Relaxed surfaces of Ni5TiTe2 (I4/mmm)

Miller indices refer to the conventional cell with roughly a = 3.7 Å, c = 20.3 Å. A slab's termination, or an adsorbate's site, needn't be the most stable one. Unless it was free, the lattice is the bulk crystal's, which may come from another functional.

A (001) slab (5 Ni, 2 Te and 1 Ti atoms), relaxed in r2SCAN:
8
Lattice="3.6632 0 0 0 3.6632 0 0 0 21.5333" pbc="T T F"
Te 0 0 7.351
Ni 1.832 0 9.056
Ni 0 1.832 9.056
Ni 0 0 10.767
Ti 1.832 1.832 10.767
Ni 1.832 0 12.477
Ni 0 1.832 12.477
Te 0 0 14.182

A (001) slab with H added as an adsorbate (1 H, 20 Ni, 8 Te and 4 Ti atoms), relaxed in r2SCAN with the first 20 atoms held:
33
Lattice="7.3264 0 0 0 7.3264 0 0 0 21.5333" pbc="T T F"
Te 0 0 6.101
Te 3.663 0 6.101
Te 0 3.663 6.101
Te 3.663 3.663 6.101
Ni 1.832 0 7.806
Ni 5.495 0 7.806
Ni 0 1.832 7.806
Ni 3.663 1.832 7.806
Ni 1.832 3.663 7.806
Ni 5.495 3.663 7.806
Ni 0 5.495 7.806
Ni 3.663 5.495 7.806
Ni 0 0 9.517
Ni 3.663 0 9.517
Ti 1.832 1.832 9.517
Ti 5.495 1.832 9.517
Ni 0 3.663 9.517
Ni 3.663 3.663 9.517
Ti 1.832 5.495 9.517
Ti 5.495 5.495 9.517
Ni 5.495 0.013 11.229
Ni 5.495 3.65 11.229
Ni 0.013 5.495 11.229
Ni 3.65 5.495 11.229
Ni 1.832 0.014 11.271
Ni 0.014 1.832 11.271
Ni 3.649 1.832 11.271
Ni 1.832 3.649 11.271
H 1.832 1.832 11.485
Te 3.699 3.699 12.966
Te 7.291 3.699 12.966
Te 3.699 7.291 12.966
Te 7.291 7.291 12.966

A (001) slab with CO added as an adsorbate (1 C, 20 Ni, 1 O, 8 Te and 4 Ti atoms), relaxed in r2SCAN with the first 20 atoms held:
34
Lattice="7.3264 0 0 0 7.3264 0 0 0 21.5333" pbc="T T F"
Te 0 0 6.101
Te 3.663 0 6.101
Te 0 3.663 6.101
Te 3.663 3.663 6.101
Ni 1.832 0 7.806
Ni 5.495 0 7.806
Ni 0 1.832 7.806
Ni 3.663 1.832 7.806
Ni 1.832 3.663 7.806
Ni 5.495 3.663 7.806
Ni 0 5.495 7.806
Ni 3.663 5.495 7.806
Ni 0 0 9.517
Ni 3.663 0 9.517
Ti 1.832 1.832 9.517
Ti 5.495 1.832 9.517
Ni 0 3.663 9.517
Ni 3.663 3.663 9.517
Ti 1.832 5.495 9.517
Ti 5.495 5.495 9.517
Ni 1.832 0.001 11.221
Ni 5.495 0 11.224
Ni 0 1.833 11.223
Ni 3.663 1.833 11.223
Ni 1.832 3.663 11.224
Ni 5.495 3.664 11.224
Ni 0 5.495 11.224
Ni 3.663 5.495 11.224
Te 0.002 0.002 12.923
Te 3.662 0.001 12.924
Te 0 3.664 12.926
Te 3.664 3.664 12.926
C 5.552 6.176 16.086
O 5.568 7.087 16.748
